Relaxed surfaces of Zr3Si (P42/n)

Miller indices refer to the conventional cell with roughly a = 11.0 Å, c = 5.4 Å. A slab's termination, or an adsorbate's site, needn't be the most stable one. Unless it was free, the lattice is the bulk crystal's, which may come from another functional.

A (110) slab (16 Si and 48 Zr atoms), relaxed in r2SCAN with the first 32 atoms held:
64
Lattice="5.4436 0 0 0 15.5918 0 0 0 29.394" pbc="T T F"
Zr 1.472 7.111 6.28
Zr 3.971 14.907 6.28
Zr 4.468 5.403 6.61
Zr 0.976 13.199 6.61
Zr 1.309 0.708 6.806
Zr 4.134 8.504 6.806
Zr 4.114 2.308 6.935
Zr 1.33 10.104 6.935
Zr 1.527 4.077 7.938
Zr 3.917 11.873 7.938
Si 2.929 6.511 8.527
Si 2.515 14.307 8.527
Zr 0.17 6.922 9.117
Zr 5.274 14.718 9.117
Si 0.203 1.916 9.165
Si 5.24 9.711 9.165
Zr 2.844 1.273 9.557
Zr 4.137 4.173 9.602
Zr 2.599 9.069 9.557
Zr 1.306 11.969 9.602
Zr 1.308 3.611 11.25
Zr 4.135 11.407 11.25
Zr 2.572 6.505 11.295
Zr 2.871 14.301 11.295
Zr 5.294 0.859 11.726
Si 5.24 5.866 11.705
Zr 0.149 8.655 11.726
Si 0.204 13.662 11.705
Si 2.518 1.27 12.365
Si 2.926 9.066 12.365
Zr 3.907 3.694 12.848
Zr 1.536 11.49 12.848
Zr 1.176 5.397 14.144
Zr 4.027 6.975 14.055
Zr 4.267 13.193 14.144
Zr 1.416 14.771 14.055
Zr 1.168 2.407 14.518
Zr 4.276 10.203 14.518
Zr 4.034 0.804 14.606
Zr 1.409 8.6 14.606
Zr 3.91 4.091 15.796
Zr 1.533 11.887 15.796
Si 2.521 6.533 16.34
Si 2.923 14.329 16.34
Zr 5.287 6.946 16.943
Zr 0.156 14.741 16.943
Si 5.24 1.914 16.962
Si 0.204 9.71 16.962
Zr 2.568 1.306 17.356
Zr 1.297 4.186 17.407
Zr 2.876 9.102 17.356
Zr 4.147 11.982 17.407
Zr 4.118 3.612 18.983
Zr 1.326 11.408 18.983
Zr 2.807 6.522 19.15
Zr 2.637 14.318 19.15
Zr 0.049 0.904 19.546
Si 0.132 5.925 19.518
Zr 5.395 8.7 19.546
Si 5.311 13.721 19.518
Si 2.782 1.329 20.098
Si 2.662 9.125 20.098
Zr 1.453 3.673 20.391
Zr 3.99 11.469 20.391

A (110) slab with H added as an adsorbate (1 H, 32 Si and 96 Zr atoms), relaxed in r2SCAN with the first 64 atoms held:
129
Lattice="10.8872 0 0 0 15.5918 0 0 0 29.394" pbc="T T F"
Zr 1.456 3.673 6.494
Zr 6.9 3.673 6.494
Zr 3.987 11.469 6.494
Zr 9.431 11.469 6.494
Si 2.779 1.327 6.797
Si 8.222 1.327 6.797
Si 2.665 9.123 6.797
Si 8.108 9.123 6.797
Zr 0.047 0.902 7.351
Zr 5.491 0.902 7.351
Si 0.139 5.925 7.377
Si 5.583 5.925 7.377
Zr 5.396 8.698 7.351
Zr 10.84 8.698 7.351
Si 5.304 13.721 7.377
Si 10.748 13.721 7.377
Zr 2.812 6.521 7.76
Zr 8.256 6.521 7.76
Zr 2.632 14.317 7.76
Zr 8.075 14.317 7.76
Zr 4.124 3.613 7.903
Zr 9.568 3.613 7.903
Zr 1.319 11.408 7.903
Zr 6.763 11.408 7.903
Zr 2.569 1.3 9.537
Zr 8.012 1.3 9.537
Zr 1.303 4.187 9.48
Zr 6.747 4.187 9.48
Zr 2.875 9.096 9.537
Zr 8.318 9.096 9.537
Zr 4.141 11.983 9.48
Zr 9.584 11.983 9.48
Si 5.24 1.93 9.933
Si 10.683 1.93 9.933
Si 0.204 9.726 9.933
Si 5.647 9.726 9.933
Zr 5.294 6.936 9.954
Zr 10.738 6.936 9.954
Zr 0.149 14.732 9.954
Zr 5.593 14.732 9.954
Si 2.518 6.526 10.593
Si 7.962 6.526 10.593
Si 2.926 14.322 10.593
Si 8.369 14.322 10.593
Zr 3.907 4.102 11.076
Zr 9.351 4.102 11.076
Zr 1.536 11.897 11.076
Zr 6.98 11.897 11.076
Zr 4.03 0.815 12.274
Zr 9.474 0.815 12.274
Zr 1.414 8.61 12.274
Zr 6.857 8.61 12.274
Zr 1.186 2.413 12.357
Zr 6.629 2.413 12.357
Zr 4.258 10.209 12.357
Zr 9.702 10.209 12.357
Zr 1.186 5.383 12.765
Zr 6.629 5.383 12.765
Zr 4.03 6.981 12.848
Zr 9.474 6.981 12.848
Zr 4.258 13.179 12.765
Zr 9.702 13.179 12.765
Zr 1.414 14.777 12.848
Zr 6.857 14.777 12.848
Zr 3.893 3.704 14.054
Zr 9.339 3.704 14.053
Zr 1.55 11.499 14.051
Zr 6.996 11.498 14.054
Si 2.508 1.275 14.531
Si 7.951 1.277 14.53
Si 2.936 9.072 14.531
Si 8.381 9.071 14.529
Zr 5.278 0.873 15.147
Zr 10.723 0.873 15.148
Zr 0.166 8.671 15.149
Zr 5.61 8.667 15.146
Si 5.245 5.868 15.193
Si 10.691 5.871 15.196
Si 0.198 13.665 15.193
Si 5.642 13.664 15.193
Zr 2.571 6.497 15.582
Zr 8.013 6.494 15.575
Zr 2.875 14.287 15.577
Zr 8.318 14.291 15.572
Zr 1.303 3.609 15.684
Zr 6.746 3.611 15.685
Zr 4.141 11.406 15.68
Zr 9.584 11.408 15.682
Zr 2.839 1.265 17.335
Zr 8.282 1.265 17.333
Zr 4.126 4.164 17.293
Zr 9.574 4.164 17.292
Zr 2.604 9.06 17.336
Zr 8.044 9.064 17.328
Zr 1.312 11.957 17.299
Zr 6.758 11.96 17.292
Si 0.192 1.899 17.729
Si 5.637 1.906 17.727
Si 5.248 9.703 17.73
Si 10.686 9.697 17.728
Zr 0.171 6.911 17.783
Zr 5.605 6.914 17.769
Zr 5.276 14.715 17.77
Zr 10.717 14.705 17.773
Si 2.923 6.499 18.37
Si 8.364 6.502 18.361
Si 2.518 14.299 18.358
Si 7.962 14.3 18.352
Zr 6.971 4.064 18.944
Zr 3.934 11.871 18.95
Zr 1.523 4.052 18.96
Zr 9.358 11.86 18.962
Zr 4.104 2.289 19.963
Zr 9.55 2.283 19.966
Zr 1.329 10.106 19.965
Zr 6.769 10.085 19.967
Zr 1.31 0.694 20.084
Zr 6.755 0.708 20.08
Zr 4.133 8.491 20.078
Zr 9.557 8.494 20.094
Zr 4.473 5.395 20.279
Zr 9.904 5.369 20.264
Zr 0.989 13.18 20.276
Zr 6.434 13.201 20.274
Zr 1.473 7.116 20.621
Zr 6.903 7.093 20.613
Zr 3.974 14.896 20.606
Zr 9.41 14.881 20.603
H 0.382 8.761 21.323

A (110) slab with H added as an adsorbate (1 H, 32 Si and 96 Zr atoms), relaxed in r2SCAN with the first 64 atoms held:
129
Lattice="10.8872 0 0 0 15.5918 0 0 0 29.394" pbc="T T F"
Zr 1.472 7.111 6.28
Zr 6.916 7.111 6.28
Zr 3.971 14.907 6.28
Zr 9.415 14.907 6.28
Zr 4.468 5.403 6.61
Zr 9.911 5.403 6.61
Zr 0.976 13.199 6.61
Zr 6.42 13.199 6.61
Zr 1.309 0.708 6.806
Zr 6.753 0.708 6.806
Zr 4.134 8.504 6.806
Zr 9.578 8.504 6.806
Zr 4.114 2.308 6.935
Zr 9.558 2.308 6.935
Zr 1.33 10.104 6.935
Zr 6.773 10.104 6.935
Zr 1.527 4.077 7.938
Zr 6.97 4.077 7.938
Zr 3.917 11.873 7.938
Zr 9.36 11.873 7.938
Si 2.929 6.511 8.527
Si 8.372 6.511 8.527
Si 2.515 14.307 8.527
Si 7.958 14.307 8.527
Zr 0.17 6.922 9.117
Zr 5.613 6.922 9.117
Zr 5.274 14.718 9.117
Zr 10.717 14.718 9.117
Si 0.203 1.916 9.165
Si 5.647 1.916 9.165
Si 5.24 9.711 9.165
Si 10.684 9.711 9.165
Zr 2.844 1.273 9.557
Zr 8.288 1.273 9.557
Zr 4.137 4.173 9.602
Zr 9.581 4.173 9.602
Zr 2.599 9.069 9.557
Zr 8.043 9.069 9.557
Zr 1.306 11.969 9.602
Zr 6.75 11.969 9.602
Zr 1.308 3.611 11.25
Zr 6.752 3.611 11.25
Zr 4.135 11.407 11.25
Zr 9.579 11.407 11.25
Zr 2.572 6.505 11.295
Zr 8.016 6.505 11.295
Zr 2.871 14.301 11.295
Zr 8.315 14.301 11.295
Zr 5.294 0.859 11.726
Zr 10.738 0.859 11.726
Si 5.24 5.866 11.705
Si 10.683 5.866 11.705
Zr 0.149 8.655 11.726
Zr 5.593 8.655 11.726
Si 0.204 13.662 11.705
Si 5.647 13.662 11.705
Si 2.518 1.27 12.365
Si 7.962 1.27 12.365
Si 2.926 9.066 12.365
Si 8.369 9.066 12.365
Zr 3.907 3.694 12.848
Zr 9.351 3.694 12.848
Zr 1.536 11.49 12.848
Zr 6.98 11.49 12.848
Zr 1.178 5.397 14.144
Zr 6.619 5.393 14.139
Zr 4.029 6.973 14.056
Zr 9.477 6.976 14.055
Zr 4.261 13.19 14.148
Zr 9.714 13.188 14.141
Zr 1.417 14.769 14.06
Zr 6.855 14.776 14.052
Zr 1.169 2.408 14.521
Zr 6.609 2.404 14.518
Zr 4.277 10.202 14.517
Zr 9.731 10.2 14.516
Zr 4.032 0.802 14.609
Zr 9.48 0.806 14.603
Zr 1.416 8.602 14.614
Zr 6.854 8.591 14.6
Zr 3.904 4.081 15.798
Zr 9.352 4.088 15.796
Zr 1.537 11.881 15.805
Zr 6.976 11.888 15.784
Si 2.52 6.536 16.343
Si 7.966 6.525 16.332
Si 8.364 14.33 16.326
Si 2.921 14.32 16.359
Zr 5.288 6.94 16.941
Zr 10.738 6.95 16.949
Si 5.652 9.698 16.941
Zr 0.156 14.741 16.94
Zr 5.596 14.742 16.937
Si 5.234 1.911 16.962
Si 10.68 1.914 16.961
Si 0.21 9.715 16.978
Zr 2.558 1.317 17.348
Zr 8.325 9.086 17.346
Zr 8.007 1.31 17.35
Zr 1.292 4.188 17.409
Zr 6.736 4.18 17.405
Zr 2.872 9.11 17.379
Zr 4.166 11.97 17.399
Zr 9.587 11.982 17.397
Zr 6.799 11.399 18.932
Zr 4.116 3.604 18.984
Zr 9.567 3.611 18.987
Zr 8.259 6.512 19.142
Zr 1.314 11.43 19.064
Zr 8.059 14.321 19.133
Zr 2.808 6.524 19.155
Zr 2.613 14.265 19.196
Zr 0.049 0.897 19.537
Zr 5.491 0.892 19.545
Si 0.138 5.924 19.526
Si 5.581 5.911 19.512
Zr 5.41 8.679 19.519
Si 5.311 13.7 19.496
Si 10.697 13.723 19.49
Zr 10.844 8.705 19.558
Si 2.784 1.298 20.087
Si 8.224 1.321 20.091
Si 2.69 9.137 20.123
Si 8.1 9.11 20.084
Zr 1.458 3.653 20.382
Zr 6.9 3.661 20.388
Zr 4.044 11.465 20.428
Zr 9.404 11.461 20.382
H 2.36 12.599 20.46
